Relaxed point defects in Hf4ZrC5 (I4/m)

Each is one defect in a periodic cell, named by the atoms that it adds and removes. Nearby atoms may have rearranged, and its site needn't be the most stable one. Unless it was free, the lattice is the bulk crystal's, which may come from another functional.

Al in place of one Hf atom (AlC40Hf31Zr8), relaxed in r2SCAN:
80
Lattice="-7.3598 7.3598 0 7.3598 0 9.3088 14.7197 14.7197 18.6176" pbc="T T T"
C -1.449 4.42 2.322
Hf -5.153 8.116 2.311
Hf 1.473 2.944 4.644
C 0.745 5.142 4.655
C -2.218 6.62 4.655
Hf -2.939 8.834 4.656
C 4.423 1.459 6.982
Zr 3.683 3.682 6.985
Hf 0.741 5.154 6.985
C 2.943 5.903 6.982
C 0.006 7.37 6.988
Hf 2.207 8.117 7
Hf -0.72 9.576 6.999
C -1.449 11.78 6.989
C 6.63 2.227 9.31
C 3.686 3.681 9.31
Hf 5.912 4.408 9.31
Hf 2.944 5.902 9.31
C 5.143 6.62 9.31
Zr 0.015 7.386 9.31
C 2.22 8.115 9.31
Hf 4.404 8.843 9.31
Al 1.469 10.309 9.312
C 3.677 11.038 9.31
C 0.752 12.481 9.31
Zr 0.006 14.709 9.31
C 8.821 2.941 11.629
Hf 8.106 5.135 11.621
Hf 5.154 6.623 11.634
C 7.362 7.362 11.637
C 4.418 8.823 11.631
Hf 6.624 9.571 11.634
Zr 3.665 11.036 11.619
C 5.904 11.784 11.638
C 2.94 13.256 11.631
Hf 2.212 15.459 11.635
Hf 10.303 5.891 13.965
Zr 7.365 7.361 13.963
C 9.582 8.101 13.965
C 6.62 9.583 13.964
Hf 8.833 10.303 13.975
C 3.685 11.04 13.963
Hf 5.891 11.778 13.962
C 8.105 12.502 13.964
C 5.142 13.98 13.964
Hf 4.421 16.194 13.963
Hf 12.514 6.623 16.295
C 11.777 8.823 16.298
C 8.822 10.301 16.299
Zr 11.025 11.036 16.31
Hf 8.106 12.495 16.308
C 10.3 13.256 16.298
C 7.361 14.721 16.292
Hf 9.572 15.459 16.294
Hf 6.624 16.93 16.294
C 5.905 19.144 16.291
C 13.98 9.582 18.619
Hf 13.243 11.779 18.619
Hf 10.296 13.232 18.619
C 12.502 13.981 18.619
C 9.583 15.459 18.619
Hf 11.791 16.193 18.619
Hf 8.833 17.664 18.619
C 8.105 19.864 18.619
C 16.182 10.301 20.944
Hf 15.461 12.513 20.943
Hf 12.514 13.983 20.942
C 14.725 14.73 20.94
C 11.783 16.179 20.947
Hf 14 16.936 20.93
Zr 11.043 18.401 20.944
C 10.303 20.622 20.946
Hf 17.663 13.251 23.272
Zr 14.725 14.721 23.274
C 16.942 15.461 23.273
C 13.98 16.943 23.273
C 11.045 18.4 23.274
Hf 13.251 19.137 23.275
Hf 19.873 13.983 25.604
C 16.182 17.66 25.602

Al in place of one Zr atom (AlC40Hf32Zr7), relaxed in r2SCAN:
80
Lattice="-7.3598 7.3598 0 7.3598 0 9.3088 14.7197 14.7197 18.6176" pbc="T T T"
C -1.457 4.423 2.328
Hf -5.166 8.094 2.307
Hf 1.472 2.944 4.656
C 0.743 5.14 4.657
C -2.219 6.622 4.657
Zr 0.003 7.362 4.673
Hf -2.939 8.83 4.655
C 4.432 1.458 6.99
Zr 3.683 3.682 6.986
Hf 0.736 5.171 7.004
C 2.935 5.905 6.99
C 0.003 7.362 7.016
Hf 2.194 8.094 7.004
Hf -0.73 9.552 7.004
C -1.457 11.782 6.983
C 6.631 2.201 9.31
C 3.683 3.682 9.31
Hf 5.895 4.407 9.31
Hf 2.923 5.903 9.31
C 5.139 6.62 9.31
Al 0.003 7.361 9.31
C 2.202 8.094 9.31
Hf 4.408 8.83 9.31
Hf 1.461 10.282 9.31
C 0.744 12.498 9.31
C 8.819 2.933 11.63
Hf 8.101 5.152 11.635
Hf 5.153 6.624 11.635
C 7.363 7.362 11.638
C 4.424 8.822 11.637
Hf 6.625 9.571 11.635
Zr 3.683 11.041 11.633
C 5.907 11.79 11.63
C 2.942 13.261 11.637
Hf 2.212 15.459 11.635
Hf 10.305 5.893 13.963
C 9.585 8.101 13.966
C 6.623 9.583 13.966
Hf 8.832 10.304 13.964
C 3.683 11.041 13.964
Hf 5.894 11.779 13.965
C 8.103 12.5 13.963
C 5.141 13.982 13.963
Hf 4.421 16.19 13.965
Hf 12.513 6.624 16.294
C 11.784 8.821 16.292
C 8.819 10.293 16.298
Zr 11.043 11.041 16.295
Hf 8.101 12.512 16.294
C 10.302 13.261 16.292
C 7.363 14.722 16.291
Hf 9.572 15.459 16.294
Hf 6.625 16.931 16.294
C 5.907 19.15 16.299
C 13.982 9.586 18.619
C 11.043 11.041 18.619
Hf 13.265 11.801 18.619
Hf 10.317 13.253 18.619
C 12.524 13.989 18.619
Zr 7.363 14.721 18.619
C 9.587 15.463 18.619
Hf 11.802 16.179 18.619
Hf 8.831 17.676 18.619
C 8.095 19.883 18.619
C 16.183 10.301 20.946
Hf 15.455 12.53 20.925
Hf 12.532 13.989 20.925
C 14.723 14.721 20.913
C 11.792 16.178 20.939
Hf 13.99 16.912 20.925
Zr 11.043 18.401 20.942
C 10.295 20.625 20.939
Hf 17.665 13.253 23.274
Zr 14.723 14.721 23.255
C 16.944 15.461 23.272
C 13.983 16.943 23.272
C 11.043 18.401 23.273
Hf 13.254 19.139 23.272
Hf 19.892 13.989 25.622
C 16.183 17.66 25.601

Al in place of one C atom (AlC39Hf32Zr8), relaxed in r2SCAN:
80
Lattice="-7.3598 7.3598 0 7.3598 0 9.3088 14.7197 14.7197 18.6176" pbc="T T T"
C -1.458 4.443 2.328
Hf -4.95 8.158 2.328
Hf 1.473 2.936 4.648
C 3.683 3.682 4.66
C 0.748 5.146 4.66
C -2.212 6.616 4.66
Hf -2.92 8.846 4.683
C 4.421 1.461 6.976
Zr 3.683 3.682 6.983
Hf 0.746 5.128 6.966
C 2.945 5.902 6.976
C 0.003 7.362 6.968
Hf 2.236 8.105 6.966
Hf -0.74 9.595 6.966
C -1.456 11.78 6.99
Zr 0.003 7.362 9.113
C 6.619 2.229 9.304
C 3.683 3.682 9.305
Hf 5.878 4.439 9.282
Hf 2.937 5.892 9.317
C 5.147 6.616 9.306
Zr 7.363 7.362 9.322
C 2.231 8.106 9.304
Hf 4.44 8.846 9.282
Hf 1.473 10.295 9.317
C 0.748 12.506 9.306
C 8.825 2.96 11.637
Hf 8.101 5.166 11.637
Hf 5.167 6.624 11.637
C 7.363 7.362 11.637
C 4.445 8.823 11.637
Hf 6.625 9.557 11.637
Zr 3.683 11.042 11.637
C 5.901 11.763 11.637
C 2.921 13.26 11.637
Hf 2.199 15.459 11.637
Hf 10.286 5.877 13.992
Zr 7.363 7.362 13.952
C 9.579 8.107 13.969
C 6.618 9.577 13.969
Hf 8.847 10.284 13.992
C 11.043 11.042 13.969
Hf 5.893 11.788 13.957
C 8.107 12.494 13.971
C 5.135 13.977 13.971
Hf 4.429 16.191 13.957
Zr 7.363 14.721 14.161
Hf 12.49 6.618 16.308
C 11.781 8.821 16.299
C 8.822 10.303 16.285
Zr 11.043 11.041 16.292
Hf 8.106 12.488 16.308
C 10.305 13.262 16.299
C 7.363 14.721 16.307
Hf 9.596 15.465 16.308
Hf 6.62 16.955 16.308
C 5.904 19.14 16.285
C 13.978 9.577 18.615
C 11.043 11.042 18.614
Hf 13.253 11.788 18.626
Hf 10.286 13.237 18.591
C 12.495 13.977 18.612
C 9.579 15.467 18.615
Hf 11.789 16.191 18.626
Hf 8.847 17.644 18.591
C 8.107 19.854 18.612
C 16.184 10.28 20.946
Hf 15.519 12.315 20.946
Hf 12.316 13.925 20.946
Al 14.723 14.721 20.946
C 11.765 16.183 20.946
Hf 13.926 17.128 20.946
Zr 11.043 18.401 20.946
C 10.321 20.619 20.946
Hf 17.657 13.252 23.266
C 16.951 15.465 23.28
C 13.979 16.949 23.28
Hf 13.238 19.158 23.301
Hf 19.849 13.978 25.584
C 16.182 17.663 25.607
